Relaxed point defects in Ba2ThO4 (Pbca)

Each is one defect in a periodic cell, named by the atoms that it adds and removes. Nearby atoms may have rearranged, and its site needn't be the most stable one. Unless it was free, the lattice is the bulk crystal's, which may come from another functional.

Th in place of one O atom (Ba32O63Th17, charge +4), loosely relaxed in r2SCAN:
112
Lattice="-12.8408 0 0 0 0 13.6144 -6.4204 12.8156 0" pbc="T T T"
O -8.028 7.865 0.008
Th -6.414 12.759 0.014
Th -16.106 9.63 0.082
O -4.927 1.683 0.216
O -11.399 1.808 0.204
O -11.087 5.002 0.208
O -4.704 4.934 0.491
O -11.426 8.151 0.474
O -5.191 8.194 0.637
O -11.083 11.3 0.578
O -17.334 11.532 0.558
Ba -9.386 0.624 1.949
Ba -12.905 3.325 2.026
Th -6.919 8.775 2.007
Ba -3.103 0.178 2.084
Ba -6.422 3.13 2.077
O -9.157 3.308 2.108
Ba -15.985 6.466 2.079
Ba -12.984 9.63 2.098
O -6.849 0.345 2.227
O -2.698 2.948 2.224
O -13.32 6.195 2.239
Ba -9.822 6.318 2.153
O -0.386 0.039 2.276
O -9.031 9.218 2.293
O -15.665 9.538 2.35
Ba -17.744 11.168 3.147
O -6.157 9.052 4.098
O -10.331 0.346 4.398
O -12.499 3.253 4.637
O -5.853 3.382 4.562
O -12.41 9.294 4.584
O -10.11 12.548 4.553
Ba -6.319 0.034 4.733
Ba -9.802 3.304 4.735
Ba -3.193 3.449 4.729
O -10.223 6.061 4.651
O -3.534 6.333 4.654
Ba -9.778 9.748 4.744
Ba -13.063 0.611 4.807
Ba -12.837 6.402 4.785
Ba -6.246 6.243 4.863
Ba -15.898 9.113 4.9
O -14.326 11.278 6.244
O -8.216 1.678 6.334
O -7.756 11.432 6.343
O -8.298 8.234 6.399
O -17.387 10.796 6.415
O -1.89 1.85 6.501
O -7.836 4.946 6.598
O -14.284 4.972 6.574
Th -6.462 9.549 6.624
Th -16.116 12.738 6.601
O -14.5 8.007 6.688
Th -6.439 3.097 6.795
Th -9.638 12.762 6.81
Th -9.64 6.372 6.863
Th -12.819 9.565 6.858
Th -12.87 3.239 6.961
Th -3.227 6.297 6.979
O -5.089 7.725 7.008
O -5.094 1.241 7.06
O -11.499 1.347 7.138
O -10.988 10.929 7.16
O -4.651 4.52 7.286
O -11.388 7.817 7.328
O -11.049 4.596 7.364
Ba -9.581 2.885 8.845
Ba -13.036 12.611 8.85
Ba -3.218 2.885 8.941
Ba -6.453 6.149 8.917
Ba -12.963 6.29 8.905
Ba -9.484 9.424 8.869
Ba -16.054 9.504 8.899
O -6.727 9.879 8.875
Ba -6.49 12.609 8.87
O -15.741 12.735 8.9
O -6.955 3.109 9.023
O -13.465 9.918 9.048
O -2.687 0.13 9.059
O -13.507 3.413 9.127
O -8.984 6.72 9.073
O -15.603 6.762 9.136
O -10.249 3.478 11.242
O -5.765 6.867 11.333
O -3.802 3.493 11.391
Ba -9.827 6.27 11.421
O -12.435 6.768 11.376
Ba -6.335 9.583 11.422
O -10.147 9.702 11.391
O -18.758 12.709 11.389
O -12.344 12.814 11.36
Ba -6.347 2.807 11.458
Ba -12.833 2.978 11.535
Ba -3.153 6.186 11.496
Ba -12.845 9.485 11.471
O -16.564 9.888 11.462
Ba -16.141 12.577 11.493
Ba -9.679 12.565 11.515
O -7.844 4.661 12.887
O -8.177 1.434 13.167
O -1.77 1.374 13.159
O -14.256 4.578 13.229
Th -6.359 6.252 13.342
O -7.906 10.96 13.323
Th -9.645 3.262 13.413
O -14.791 7.767 13.422
O -14.229 10.92 13.415
Th -3.201 3.16 13.583
Th -12.899 6.409 13.597
Th -9.722 9.577 13.599
Th -12.819 12.747 13.612

Th in place of one O atom (Ba32O63Th17, charge +6), loosely relaxed in r2SCAN:
112
Lattice="-12.8408 0 0 0 0 13.6144 -6.4204 12.8156 0" pbc="T T T"
Th -9.644 3.055 0.029
Th -6.455 6.33 0.015
O -11.397 8.217 0.165
O -10.804 11.473 0.217
O -4.903 8.122 0.282
O -11.188 4.781 0.379
O -4.784 4.833 0.408
O -4.878 1.702 0.476
O -10.998 1.1 0.627
Ba -15.291 12.325 1.942
Ba -6.491 3.143 1.997
Ba -9.62 6.638 2.037
Ba -3.217 0.096 2.112
Ba -3.254 6.451 2.078
O -13.368 6.566 2.114
Ba -6.61 9.33 2.135
Ba -12.703 9.604 2.099
O -15.57 9.727 2.074
Ba -13.177 4.016 2.178
O -9.273 9.362 2.204
O -12.869 12.467 2.217
O -0.277 0.207 2.305
O -2.786 3.501 2.251
O -6.965 6.612 2.251
O -9.479 2.669 2.394
Th -11.262 1.384 2.962
O -12.114 2.884 4.333
O -16.736 12.689 4.264
O -6.055 2.938 4.524
O -3.786 6.697 4.518
O -10.112 6.313 4.569
O -12.32 9.421 4.605
O -6.121 9.719 4.613
O -9.944 12.515 4.626
Ba -12.746 6.744 4.745
Ba -16.227 9.568 4.701
Ba -6.198 0.09 4.77
Ba -3.383 3.219 4.758
Ba -9.43 3.697 4.826
Ba -6.404 6.538 4.785
Ba -9.695 9.694 4.779
Ba -6.71 12.449 5.008
O -14.252 4.897 6.117
O -1.803 1.739 6.313
O -14.312 11.453 6.251
O -8.202 8.124 6.448
O -8.374 1.856 6.481
O -7.82 5.026 6.489
O -14.667 8.211 6.491
Th -12.843 3.121 6.69
Th -16.026 6.361 6.73
Th -16.116 12.786 6.708
Th -6.451 3.162 6.808
Th -12.916 9.659 6.846
O -7.994 11.208 6.788
Th -9.672 6.432 6.871
Th -6.407 9.479 6.9
Th -9.667 12.793 6.935
O -11.653 1.168 6.983
O -10.997 4.491 7.034
O -4.588 4.522 6.973
O -17.42 10.925 7.071
O -5.067 1.363 7.151
O -5.018 7.693 7.185
O -11.491 7.828 7.203
O -11.147 11.069 7.324
Ba -9.574 2.994 8.847
Ba -3.12 3.059 8.847
Ba -12.946 6.19 8.829
Ba -9.491 9.45 8.85
O -9.287 0.218 8.947
O -13.313 3.446 8.917
Ba -6.49 6.132 8.862
Ba -13.033 12.687 8.856
O -15.576 6.474 8.993
Ba -16.094 9.392 8.963
Ba -6.409 12.531 8.971
O -2.555 0.384 9.062
O -6.955 3.372 9.05
O -9.089 6.601 9.065
O -6.824 9.763 9.106
O -13.561 9.93 9.052
O -5.869 0.308 11.288
O -12.177 6.476 11.255
O -9.997 9.96 11.312
Ba -12.795 3.092 11.389
O -10.103 3.058 11.448
O -3.694 3.349 11.373
Ba -3.336 6.054 11.424
O -5.969 6.403 11.392
Ba -12.627 9.447 11.368
Ba -9.693 12.735 11.414
O -12.333 0.371 11.477
Ba -6.341 3.073 11.516
Ba -9.602 6.094 11.482
Ba -6.433 9.198 11.502
O -16.82 10.186 11.538
Ba -16.062 12.794 11.45
O -14.564 7.838 12.789
O -14.28 4.66 13.217
O -8.253 7.716 13.171
O -14.31 11.078 13.241
O -1.774 1.353 13.339
Th -12.8 6.439 13.416
Th -15.935 9.434 13.447
O -7.995 1.448 13.482
O -7.945 4.538 13.475
Th -9.546 9.592 13.525
O -7.455 10.779 13.483
Th -12.651 12.762 13.487
Th -3.211 3.2 13.613
Th -6.501 12.798 13.553

Th in place of one O atom (Ba32O63Th17, charge -2), loosely relaxed in r2SCAN:
112
Lattice="-12.8408 0 0 0 0 13.6144 -6.4204 12.8156 0" pbc="T T T"
Th -12.872 12.73 0.039
O -11.15 4.911 0.132
O -4.449 5.059 0.134
Th -16.188 9.525 0.069
O -11.318 1.823 0.194
Th -9.528 9.573 0.219
O -5.037 1.747 0.308
O -11.089 11.318 0.333
O -11.454 8.198 0.5
O -17.444 11.44 0.46
O -5.325 8.149 0.673
Th -7.445 7.269 1.899
Ba -12.884 3.231 2.047
Ba -3.123 0.143 2.091
Ba -9.597 0.258 2.089
Ba -6.514 3.341 2.111
Ba -3.325 6.523 2.061
Ba -12.96 9.797 2.113
O -0.398 0.283 2.214
O -9.163 2.884 2.168
O -2.711 3.118 2.17
O -13.25 6.047 2.221
Ba -10.28 6.248 2.347
O -15.553 9.33 2.261
O -8.967 10.443 2.264
O -13.396 12.537 2.265
Ba -6.329 10.303 2.367
O -5.822 2.877 4.512
O -12.319 2.937 4.583
O -3.558 6.214 4.597
O -12.295 9.372 4.585
O -16.573 12.575 4.615
O -10.145 12.706 4.584
Ba -6.331 0.175 4.713
Ba -9.667 3.408 4.682
Ba -3.228 3.403 4.681
Ba -13.073 6.657 4.711
Ba -9.601 9.785 4.658
Ba -16.052 9.867 4.742
Ba -12.749 0.274 4.78
Ba -6.338 6.849 4.849
O -5.76 9.662 4.796
O -10.647 5.908 4.866
O -8.234 1.815 6.345
O -7.856 5.014 6.424
O -7.759 11.507 6.439
O -1.795 1.844 6.466
O -14.214 5.042 6.493
O -14.7 8.289 6.457
O -14.179 11.456 6.456
O -8.261 8.297 6.585
Th -6.407 3.2 6.72
Th -12.789 3.249 6.828
Th -9.686 6.402 6.822
Th -3.229 6.42 6.834
Th -12.821 9.594 6.83
Th -9.624 12.812 6.798
Th -9.603 0.007 6.863
Th -6.406 9.687 6.956
O -11.436 1.383 7.203
O -5.047 1.362 7.176
O -4.576 4.563 7.162
O -11.001 10.976 7.219
O -11.484 7.785 7.308
O -5.068 7.782 7.326
O -17.374 11.015 7.425
O -11.005 4.575 7.466
Ba -3.146 2.959 8.848
Ba -9.478 3.042 8.94
O -6.866 3.394 8.945
Ba -6.539 6.133 8.87
Ba -12.84 6.177 8.929
Ba -9.602 9.375 8.948
Ba -12.843 12.54 8.858
Ba -6.544 12.735 8.913
O -13.415 3.341 9.046
O -15.401 6.644 8.997
Ba -15.961 9.344 9.016
O -2.769 0.227 9.07
O -8.973 0.311 9.067
O -9.137 6.61 9.097
O -13.339 9.841 9.086
O -7.072 10.022 9.127
O -5.548 6.911 11.109
O -12.263 0.172 11.347
Ba -6.29 2.616 11.3
O -10.209 3.377 11.332
O -3.781 3.364 11.309
Ba -15.881 6.092 11.406
O -12.412 6.748 11.394
O -12.346 12.66 11.398
Ba -12.725 3.004 11.522
Ba -6.398 9.524 11.541
O -10.053 9.658 11.527
O -16.594 9.906 11.466
Ba -16.088 12.591 11.52
Ba -9.792 6.357 11.587
Ba -12.696 9.528 11.62
Ba -9.668 12.453 11.564
O -7.662 4.441 12.431
Th -6.299 6.136 13.03
O -1.786 1.385 13.109
O -14.235 4.556 13.104
O -8.014 7.789 13.138
O -8.204 1.365 13.166
O -7.83 11.088 13.188
O -14.814 7.711 13.274
O -14.321 10.904 13.366
Th -3.207 3.151 13.541
Th -9.51 3.283 13.488
Th -12.802 0.053 13.563
Th -12.921 6.399 13.608

Th in place of one O atom (Ba32O63Th17, charge -4, atomic moments summing to 1 μB), loosely relaxed in r2SCAN:
112
Lattice="-12.8408 0 0 0 0 13.6144 -6.4204 12.8156 0" pbc="T T T"
Th -9.616 9.559 0.028
Th -12.8 12.775 0.039
Th -9.486 3.291 0.069
O -11.256 1.772 0.194
O -11.238 4.823 0.333
O -4.597 4.902 0.275
O -11.539 8.252 0.261
O -4.945 1.729 0.351
O -17.483 11.329 0.437
O -10.975 11.392 0.495
Ba -3.361 6.577 2.038
Ba -9.564 0.108 2.083
Ba -3.034 0.236 2.149
Ba -12.877 3.184 2.075
Ba -6.435 3.367 2.114
O -13.438 6.195 2.124
Ba -12.874 9.802 2.092
O -0.34 0.401 2.178
O -9.048 2.609 2.225
O -2.676 3.028 2.192
O -9.29 9.036 2.23
O -15.458 9.29 2.162
O -13.383 12.46 2.246
Th -7.708 7.221 2.266
Ba -6.437 10.176 2.366
Ba -10.717 6.608 2.492
O -12.304 2.835 4.545
O -5.805 2.906 4.555
Ba -9.617 3.452 4.568
O -3.364 6.271 4.641
O -12.315 9.34 4.567
O -16.517 12.475 4.608
O -10.221 12.795 4.594
Ba -6.379 0.227 4.675
Ba -3.237 3.45 4.698
Ba -13.331 6.701 4.685
Ba -16.079 9.801 4.663
Ba -9.484 9.801 4.723
Ba -12.736 0.12 4.752
O -10.979 5.763 4.897
O -5.782 9.849 4.87
Ba -6.311 6.888 4.981
O -8.235 1.836 6.301
O -1.819 1.888 6.445
O -7.955 4.976 6.453
O -14.719 8.33 6.511
O -14.148 11.489 6.465
O -14.235 5.029 6.608
O -7.777 11.549 6.593
Th -6.431 3.223 6.745
Th -9.774 6.4 6.696
O -8.205 8.295 6.708
Th -9.584 0.021 6.838
Th -3.224 0.055 6.797
Th -12.752 3.243 6.758
Th -12.793 9.625 6.793
Th -3.228 6.442 6.919
Th -6.387 9.741 7.03
O -11.416 1.387 7.178
O -5.073 1.402 7.228
O -4.598 4.601 7.155
O -10.966 10.994 7.21
O -11.509 7.797 7.316
O -5.014 7.855 7.365
O -11.027 4.584 7.485
O -17.378 11.091 7.496
Ba -6.672 6.212 8.764
Ba -0.124 0.01 8.911
Ba -3.082 3.033 8.863
Ba -9.515 3.065 8.913
Ba -12.821 6.145 8.932
Ba -9.589 9.347 8.911
Ba -12.818 12.583 8.895
O -8.945 0.359 9.047
O -13.307 3.191 9.035
O -6.928 3.451 8.969
O -9.245 6.57 9.01
Ba -15.9 9.442 8.967
O -13.31 9.89 9.038
O -2.774 0.334 9.064
O -15.427 6.644 9.091
O -7.038 10.005 9.21
O -6.071 6.651 11.147
O -3.803 3.308 11.313
O -12.158 6.54 11.339
O -16.557 10.101 11.338
O -5.835 0.004 11.404
O -12.276 0.227 11.354
Ba -6.351 2.797 11.381
O -10.064 3.403 11.403
O -10.086 9.849 11.416
Ba -9.61 6.16 11.519
Ba -3.324 6.214 11.491
Ba -12.713 9.47 11.523
Ba -9.641 12.593 11.54
Ba -16.077 12.733 11.507
Ba -12.638 3.051 11.553
Ba -6.306 9.495 11.586
O -7.635 4.432 12.857
O -14.53 7.889 12.874
O -14.34 4.654 12.959
O -1.707 1.442 13.118
O -8.143 1.388 13.196
O -8.168 7.788 13.25
O -4.581 7.849 13.242
O -14.191 10.972 13.223
Th -6.341 6.291 13.334
O -7.833 11.061 13.378
Th -3.19 3.167 13.529
Th -12.912 6.377 13.489
Th -16.013 9.57 13.528
Th -12.762 0.035 13.582

Th in place of one O atom (Ba32O63Th17, charge +3, atomic moments summing to 0.4 μB), loosely relaxed in r2SCAN:
112
Lattice="-12.8408 0 0 0 0 13.6144 -6.4204 12.8156 0" pbc="T T T"
Th -3.191 3.142 0.006
Th -12.906 6.436 0.062
Th -16.126 9.625 0.057
O -11.39 1.812 0.213
O -11.109 5.003 0.204
O -4.958 1.693 0.264
O -8.104 7.834 0.258
O -11.042 11.362 0.287
O -4.686 4.937 0.359
O -17.285 11.585 0.497
O -11.439 8.211 0.585
O -5.226 8.222 0.681
Ba -9.356 0.629 1.948
Ba -6.424 3.203 2.042
Ba -12.924 3.276 2.026
Ba -3.079 0.049 2.07
O -9.152 3.315 2.135
Ba -16.042 6.465 2.076
Ba -12.987 9.842 2.13
O -0.361 0.086 2.228
O -2.724 2.931 2.246
Ba -9.761 6.21 2.196
Th -7.002 8.697 2.19
O -8.894 9.854 2.206
O -13.28 12.795 2.189
O -13.393 6.072 2.256
O -15.64 9.6 2.323
Ba -17.748 11.185 3.074
O -6.023 9.093 4.206
O -10.308 0.319 4.405
O -5.879 3.045 4.549
O -12.501 3.207 4.638
O -12.401 9.25 4.58
O -10.121 12.551 4.557
Ba -6.304 0.146 4.708
Ba -3.232 3.406 4.725
O -10.294 6.007 4.669
O -3.538 6.386 4.662
Ba -9.772 9.708 4.716
Ba -13.058 0.589 4.789
Ba -9.811 3.275 4.762
Ba -12.87 6.419 4.751
Ba -6.297 6.318 4.872
Ba -15.919 9.144 4.884
O -14.269 11.323 6.253
O -7.74 11.434 6.319
O -8.239 1.692 6.419
O -8.273 8.213 6.427
O -1.892 1.839 6.481
O -7.864 4.913 6.508
O -14.279 4.979 6.577
O -17.341 10.768 6.563
Th -16.106 12.724 6.621
O -14.533 8.043 6.7
Th -6.448 9.562 6.662
Th -6.446 3.09 6.803
Th -9.656 6.355 6.847
Th -12.813 9.564 6.845
Th -9.635 12.743 6.81
Th -12.871 3.231 6.948
Th -3.233 6.307 6.97
O -11.5 1.337 7.123
O -5.087 7.73 7.069
O -5.07 1.255 7.156
O -4.653 4.512 7.192
O -10.967 10.904 7.169
O -11.397 7.801 7.325
O -11.047 4.571 7.375
Ba -13.035 12.58 8.841
Ba -9.564 2.902 8.856
Ba -3.213 2.885 8.898
Ba -6.482 6.129 8.925
Ba -12.966 6.27 8.907
Ba -9.484 9.392 8.876
Ba -16.041 9.483 8.904
O -6.765 9.897 8.898
Ba -6.473 12.631 8.887
O -15.725 12.738 8.907
O -2.659 0.12 9.043
O -6.935 3.269 9.039
O -13.497 3.388 9.117
O -9.009 6.646 9.06
O -15.602 6.7 9.144
O -13.433 9.886 9.057
O -10.225 3.447 11.25
O -5.94 0.122 11.303
O -5.804 6.863 11.346
O -12.275 0.079 11.364
O -3.724 3.325 11.385
Ba -9.86 6.354 11.449
O -12.503 6.691 11.414
O -10.132 9.236 11.388
Ba -6.348 9.562 11.397
O -16.615 9.902 11.447
Ba -6.325 2.882 11.479
Ba -12.819 3.03 11.55
Ba -3.149 6.129 11.526
Ba -12.828 9.392 11.49
Ba -16.114 12.606 11.493
Ba -9.681 12.737 11.532
O -7.853 4.698 12.963
O -7.984 11.076 12.974
O -1.728 1.404 13.2
O -8.159 1.475 13.209
O -14.279 4.604 13.259
O -14.244 10.907 13.286
Th -9.655 3.279 13.415
Th -6.366 6.306 13.395
O -14.821 7.756 13.395
Th -12.835 12.749 13.538
Th -9.685 9.595 13.572
Th -6.402 12.755 13.575

Th in place of one O atom (Ba32O63Th17, charge +1, atomic moments summing to 0.4 μB), loosely relaxed in r2SCAN:
112
Lattice="-12.8408 0 0 0 0 13.6144 -6.4204 12.8156 0" pbc="T T T"
Th -16.126 9.596 0.015
O -4.94 1.702 0.122
Th -12.9 6.416 0.067
Th -6.39 12.695 0.063
O -11.391 1.799 0.192
O -11.077 5.021 0.196
O -11.028 11.387 0.247
O -4.679 4.947 0.298
O -8.153 7.819 0.276
O -5.292 8.309 0.512
O -17.152 11.629 0.514
O -11.497 8.244 0.567
Ba -9.297 0.648 2.026
Ba -12.939 3.217 2.016
Ba -3.114 0.052 2.094
Ba -6.368 3.129 2.064
O -9.139 3.328 2.142
Ba -16.075 6.521 2.069
Th -6.981 8.858 2.148
Ba -13.055 9.803 2.14
O -6.695 0.242 2.163
O -0.398 0.382 2.229
O -2.801 2.914 2.226
Ba -9.711 6.193 2.202
O -15.671 9.218 2.233
O -8.969 9.889 2.21
O -13.43 6.094 2.254
Ba -17.55 11.152 3.129
O -6.047 9.118 4.209
O -10.448 0.618 4.455
O -5.832 2.999 4.566
O -12.568 3.292 4.65
O -12.497 9.276 4.628
O -10.162 12.442 4.574
Ba -6.345 0.053 4.72
Ba -9.838 3.298 4.743
Ba -3.21 3.443 4.716
O -10.311 6.1 4.681
O -3.512 6.293 4.657
Ba -12.883 6.383 4.743
Ba -9.815 9.639 4.703
Ba -13.048 0.561 4.768
Ba -6.308 6.348 4.815
Ba -15.715 9.225 4.888
O -8.242 1.699 6.399
O -17.341 10.802 6.426
O -7.742 11.434 6.362
O -1.907 1.831 6.474
O -7.86 4.914 6.473
O -8.28 8.228 6.453
O -14.242 11.32 6.481
O -14.292 4.977 6.645
Th -6.432 9.568 6.624
Th -16.12 12.754 6.562
Th -6.438 3.092 6.779
O -14.491 8.012 6.75
Th -9.648 12.731 6.807
Th -12.88 3.214 6.95
Th -9.645 6.35 6.853
Th -12.785 9.546 6.928
Th -3.252 6.33 6.956
O -5.091 7.748 7.087
O -5.092 1.23 7.168
O -11.511 1.343 7.181
O -4.648 4.51 7.222
O -10.932 10.872 7.226
O -11.049 4.567 7.369
O -11.368 7.792 7.402
Ba -9.573 2.882 8.847
Ba -13.101 12.599 8.83
Ba -3.205 2.878 8.877
Ba -6.466 6.141 8.911
Ba -12.991 6.256 8.92
Ba -9.425 9.387 8.888
Ba -16.048 9.527 8.879
O -6.688 9.894 8.89
Ba -6.451 12.606 8.91
O -15.807 12.751 8.886
O -2.638 0.098 9.04
O -6.95 3.236 9.019
O -13.484 3.366 9.125
O -8.983 6.624 9.059
O -15.641 6.706 9.143
O -13.445 9.856 9.116
O -10.225 3.371 11.249
O -5.962 0.112 11.286
O -3.704 3.334 11.346
O -5.854 6.828 11.347
O -12.302 0.023 11.427
O -12.46 6.662 11.414
O -10.113 9.201 11.38
Ba -6.357 9.538 11.431
O -16.623 9.935 11.41
Ba -6.321 2.905 11.475
Ba -3.199 6.119 11.521
Ba -9.84 6.339 11.45
Ba -12.818 9.361 11.523
Ba -16.146 12.638 11.519
Ba -9.68 12.734 11.546
Ba -12.811 2.955 11.56
O -7.879 4.704 12.888
O -8.003 11.054 12.98
O -1.717 1.38 13.202
O -8.157 1.478 13.185
O -14.246 4.573 13.238
O -14.796 7.748 13.251
Th -9.647 3.269 13.432
Th -6.402 6.308 13.435
O -14.208 10.872 13.364
Th -12.835 12.757 13.521
Th -3.184 3.143 13.59
Th -9.703 9.581 13.576

Th in place of one O atom (Ba32O63Th17, charge +5, atomic moments summing to 0.3 μB), loosely relaxed in r2SCAN:
112
Lattice="-12.8408 0 0 0 0 13.6144 -6.4204 12.8156 0" pbc="T T T"
Th -3.194 3.12 0.039
Th -16.108 9.601 0.07
Th -6.401 12.711 0.075
O -4.965 1.707 0.24
O -8.172 7.851 0.182
O -11.101 5.032 0.276
O -11.059 11.359 0.342
O -11.449 1.771 0.353
O -4.699 4.972 0.496
O -11.511 8.194 0.46
O -17.326 11.504 0.602
O -5.326 8.377 0.684
Th -7.085 9.49 1.843
Ba -9.336 0.599 1.93
Ba -3.223 0.041 2.09
Ba -6.448 3.129 2.065
O -9.138 3.265 2.124
Ba -12.867 3.491 2.063
Ba -15.957 6.529 2.09
Ba -9.805 6.457 2.105
Ba -12.907 9.749 2.13
O -6.783 0.223 2.205
O -13.333 6.184 2.233
O -9.255 9.524 2.211
O -2.618 2.815 2.256
O -15.552 9.439 2.33
O -6.91 11.901 2.298
Ba -17.473 11.04 3.313
O -6.403 9.187 4.012
O -10.277 0.429 4.365
O -12.47 3.208 4.61
O -5.878 3.323 4.556
O -10.167 6.171 4.618
O -3.5 6.349 4.648
O -12.519 9.233 4.64
O -10.161 12.479 4.57
Ba -13.072 0.516 4.718
Ba -9.788 3.309 4.705
Ba -3.222 3.427 4.709
Ba -6.334 0.106 4.759
Ba -12.784 6.411 4.797
Ba -6.258 6.378 4.779
Ba -9.788 9.701 4.771
Ba -15.604 9.054 4.937
O -17.349 10.804 6.091
O -14.306 11.288 6.276
O -8.253 1.714 6.41
O -1.87 1.822 6.399
O -8.236 8.236 6.424
O -7.728 11.476 6.406
O -7.733 5.06 6.536
O -14.287 4.928 6.578
Th -6.416 9.591 6.553
Th -16.128 12.741 6.578
Th -6.45 3.154 6.8
O -14.4 7.932 6.824
Th -9.644 12.781 6.811
Th -12.854 3.193 6.907
Th -9.601 6.369 6.853
O -5.013 7.783 6.92
Th -12.77 9.578 6.937
Th -3.228 6.273 6.977
O -11.573 1.249 7.051
O -5.102 1.278 7.071
O -10.938 10.915 7.198
O -4.641 4.519 7.304
O -11.002 4.553 7.279
O -11.332 7.831 7.366
Ba -9.382 9.419 8.825
O -6.555 9.896 8.825
Ba -13.106 12.684 8.827
Ba -9.604 2.865 8.863
Ba -3.168 2.904 8.929
Ba -6.431 6.222 8.886
Ba -12.97 6.256 8.889
Ba -16.073 9.46 8.9
Ba -6.496 12.625 8.888
O -15.842 12.751 8.893
O -2.665 0.194 9.047
O -7.001 3.205 9.036
O -13.414 3.322 9.115
O -8.959 6.689 9.065
O -13.51 9.971 9.071
O -15.671 6.7 9.162
O -5.984 0.129 11.306
O -10.269 3.47 11.293
O -10.127 9.797 11.279
O -3.713 3.34 11.426
Ba -9.795 6.191 11.397
O -12.396 6.757 11.366
O -5.86 6.807 11.425
Ba -12.864 9.48 11.436
Ba -6.304 9.576 11.389
Ba -6.346 2.949 11.491
Ba -3.247 6.1 11.531
O -16.559 9.875 11.452
O -18.793 12.57 11.489
Ba -16.138 12.555 11.484
Ba -9.77 12.66 11.474
Ba -12.857 2.942 11.559
O -7.875 4.731 13.055
O -8.201 1.476 13.177
O -14.242 4.536 13.245
O -1.798 1.25 13.274
O -14.865 7.698 13.357
O -14.25 10.924 13.377
Th -9.666 3.285 13.479
Th -6.405 6.383 13.507
Th -9.814 9.543 13.461
O -7.734 10.713 13.479
Th -12.852 12.779 13.542
Th -12.924 6.421 13.571

Th in place of one O atom (Ba32O63Th17, charge -1, atomic moments summing to 0.6 μB), loosely relaxed in r2SCAN:
112
Lattice="-12.8408 0 0 0 0 13.6144 -6.4204 12.8156 0" pbc="T T T"
Th -16.177 9.564 0.012
Th -9.627 9.646 0.023
Th -12.869 12.73 0.074
O -11.352 1.839 0.206
O -11.192 4.901 0.184
O -4.485 5.058 0.167
O -5.013 1.72 0.344
O -11.486 8.248 0.446
O -17.385 11.511 0.351
O -5.402 8.373 0.584
O -11.055 11.355 0.594
Th -7.543 7.668 1.794
Ba -12.888 3.26 2.021
Ba -3.033 0.166 2.08
Ba -9.616 0.285 2.106
Ba -6.529 3.342 2.117
Ba -3.357 6.614 2.072
Ba -13.024 9.777 2.112
O -0.364 0.177 2.198
O -9.177 2.901 2.189
O -2.691 2.959 2.197
O -13.309 6.11 2.218
O -8.51 9.771 2.207
Ba -10.322 6.333 2.298
O -15.701 9.405 2.261
O -13.468 12.534 2.275
Ba -5.885 10.421 2.517
O -5.804 2.898 4.51
O -10.081 12.569 4.533
O -12.337 3.011 4.577
O -3.567 6.223 4.613
O -12.261 9.354 4.564
O -16.69 12.459 4.588
Ba -6.288 0.155 4.684
Ba -3.214 3.442 4.682
Ba -9.671 3.488 4.675
Ba -13.049 6.611 4.735
Ba -9.553 9.767 4.676
Ba -12.8 0.353 4.783
O -5.702 9.432 4.843
Ba -16 9.803 4.814
O -10.59 6 4.853
Ba -6.308 6.722 4.868
O -8.251 1.801 6.274
O -1.799 1.838 6.433
O -7.844 5.001 6.444
O -14.179 11.441 6.401
O -7.738 11.48 6.396
O -14.243 5.019 6.523
O -14.65 8.24 6.497
O -8.26 8.291 6.557
Th -6.418 3.165 6.719
Th -12.791 3.246 6.838
Th -9.67 6.411 6.849
Th -12.787 9.593 6.811
Th -16.034 12.808 6.807
Th -9.604 12.795 6.779
Th -3.234 6.408 6.872
Th -6.395 9.653 6.971
O -5.041 1.328 7.133
O -11.446 1.367 7.165
O -4.608 4.562 7.157
O -10.961 10.96 7.197
O -11.464 7.796 7.343
O -11.005 4.575 7.433
O -5.056 7.771 7.417
O -17.362 10.991 7.396
Ba -3.134 2.967 8.832
Ba -9.502 3.007 8.923
Ba -6.535 6.09 8.921
Ba -12.859 6.175 8.929
Ba -12.857 12.559 8.859
Ba -6.515 12.717 8.909
O -2.737 0.237 9.033
O -8.996 0.296 9.016
O -6.883 3.333 8.953
O -15.425 6.605 9.038
Ba -15.949 9.357 8.975
Ba -9.607 9.389 8.969
O -13.349 9.878 9.038
O -13.396 3.333 9.052
O -9.117 6.607 9.117
O -7.068 10.004 9.134
O -12.234 0.23 11.325
O -3.749 3.237 11.322
O -10.162 3.425 11.34
O -5.645 6.674 11.253
Ba -6.304 2.661 11.351
Ba -3.125 6.063 11.447
O -12.395 6.714 11.392
O -16.564 9.893 11.413
O -12.386 12.714 11.425
Ba -12.719 3.044 11.537
Ba -12.822 9.49 11.539
O -10.243 9.847 11.46
Ba -16.065 12.618 11.508
Ba -9.706 12.638 11.51
Ba -9.782 6.27 11.584
Ba -6.385 9.519 11.55
O -7.626 4.404 12.633
O -8.067 7.977 12.998
O -1.748 1.44 13.142
O -14.262 4.572 13.135
O -7.956 11.191 13.07
O -8.218 1.35 13.227
Th -6.393 6.188 13.253
O -14.842 7.714 13.275
O -14.273 10.881 13.352
Th -12.807 0.05 13.519
Th -9.529 3.274 13.53
Th -3.217 3.159 13.573
Th -12.946 6.413 13.599
